Relaxed surfaces of GeZr2O6 (C2/c)

Miller indices refer to the conventional cell with roughly a = 14.9 Å, b = 5.0 Å, c = 7.2 Å, beta = 133.2°. A slab's termination, or an adsorbate's site, needn't be the most stable one. Unless it was free, the lattice is the bulk crystal's, which may come from another functional.

A (001) slab (4 Ge, 24 O and 8 Zr atoms), relaxed in r2SCAN:
36
Lattice="4.9024 0 0 2.4512 7.5063 0 0 0 24.9351" pbc="T T F"
O 6.061 5.115 7.501
O 3.802 2.312 7.563
O 3.491 7.298 7.611
Ge 2.334 6.163 8.305
Zr 2.467 1.084 8.452
Zr 4.88 3.76 8.493
O 1.529 2.681 9.178
O 3.305 4.973 9.223
O 6.122 7.152 9.325
O 3.918 2.382 10.214
O 1.35 0.357 10.278
O 5.637 4.71 10.373
Zr 2.456 3.802 11.01
Ge 5.061 1.369 11.12
Zr 4.941 6.418 11.229
O 3.211 5.486 11.844
O 4.017 0.246 12.006
O 1.286 2.379 12.056
O 3.616 3.058 12.879
O 5.788 5.191 12.929
O 4.142 7.457 13.092
Zr 2.413 6.525 13.706
Ge 4.744 4.068 13.815
Zr 2.446 1.635 13.925
O 4.168 0.727 14.563
O 5.886 3.055 14.721
O 3.552 5.08 14.657
O 6.134 5.792 15.611
O 1.597 0.464 15.713
O 3.373 2.756 15.757
Zr 4.924 1.677 16.442
Zr 2.435 4.353 16.483
Ge 5.02 6.78 16.63
O 3.863 5.646 17.324
O 3.743 0.322 17.434
O 1.1 3.125 17.372

A (31-3) slab (10 Ge, 60 O and 20 Zr atoms), relaxed in r2SCAN:
90
Lattice="9.3469 0 0 -4.1235 9.6652 0 0 0 25.9518" pbc="T T F"
O -1.568 3.861 7.136
O 8.88 0.373 7.366
O 1.388 2.564 7.442
O 5.98 7.142 7.41
O -0.43 6.902 7.746
Zr -0.486 2.351 7.944
Zr -1.963 5.697 7.951
Ge -3.54 8.777 8.016
O -1.868 9.443 8.08
Zr 2.524 1.738 8.875
O -0.296 4.264 9.339
O 3.9 6.043 9.345
Zr -0.26 8.17 9.283
O 4.658 2.37 9.369
O 1.753 9.213 9.499
O 2.611 3.803 9.612
O 6.488 4.66 9.551
O 0.695 1.653 9.719
O 5.023 8.729 9.704
Ge 1.267 4.86 9.81
O 1.297 6.588 9.789
O -1.936 7.109 9.774
O 7.4 1.949 9.897
Ge 5.799 1.224 10.139
O 3.319 0.308 10.227
Zr 4.651 4.418 10.245
Zr 3.261 7.674 10.182
Zr -1.491 3.775 11.12
Zr 0.166 0.609 11.383
Ge -2.528 7.002 11.415
O -0.014 8.026 11.511
O 0.949 4.521 11.647
O 5.202 6.291 11.556
O 6.007 3.615 11.792
O 3.602 9.221 11.799
O 5.283 1.122 11.88
O 2.715 6.829 11.949
O 2.05 1.704 11.953
O -1.349 5.776 11.987
O -2.623 8.673 11.992
O -0.591 2.34 12.218
O 3.589 4.069 12.243
Zr 3.491 0.15 12.335
Ge 2.022 3.337 12.558
Zr 0.753 6.534 12.588
Zr 4.146 5.973 13.364
Ge 2.877 9.17 13.394
Zr 5.532 2.691 13.617
O 0.267 0.501 13.733
O 1.31 8.438 13.709
O 6.973 1.137 13.999
O 7.523 3.833 13.96
O 2.185 5.677 14.003
O 6.249 6.73 13.965
O 3.739 1.719 14.071
O 1.298 3.286 14.153
O -1.107 8.891 14.16
O 3.951 7.985 14.304
O 4.913 4.481 14.441
O -0.303 6.215 14.396
Ge -1.92 5.505 14.537
Zr -0.49 2.232 14.569
Zr -2.957 8.732 14.832
O 5.704 2.533 15.725
Zr 0.248 8.089 15.707
Ge 3.224 1.617 15.813
Zr 1.638 4.832 15.769
O 1.623 0.892 16.054
Ge 3.632 7.646 16.142
O 8.328 1.188 16.232
O -0.124 3.777 16.248
O 6.835 5.398 16.178
O 3.603 5.918 16.163
O 2.288 8.704 16.339
O -1.589 7.846 16.401
O 3.147 3.294 16.453
O 4.364 0.471 16.583
O 0.999 6.463 16.607
O 5.195 8.242 16.613
Zr 5.16 4.336 16.669
Zr 6.499 1.103 17.076
O 6.767 3.064 17.872
Ge -0.907 3.729 17.936
Zr 0.162 0.491 18.007
Zr -2.484 6.809 18
O 5.33 5.604 18.206
O 7.635 0.277 18.509
O -1.08 5.365 18.541
O 0.143 2.468 18.586
O -2.88 8.645 18.816
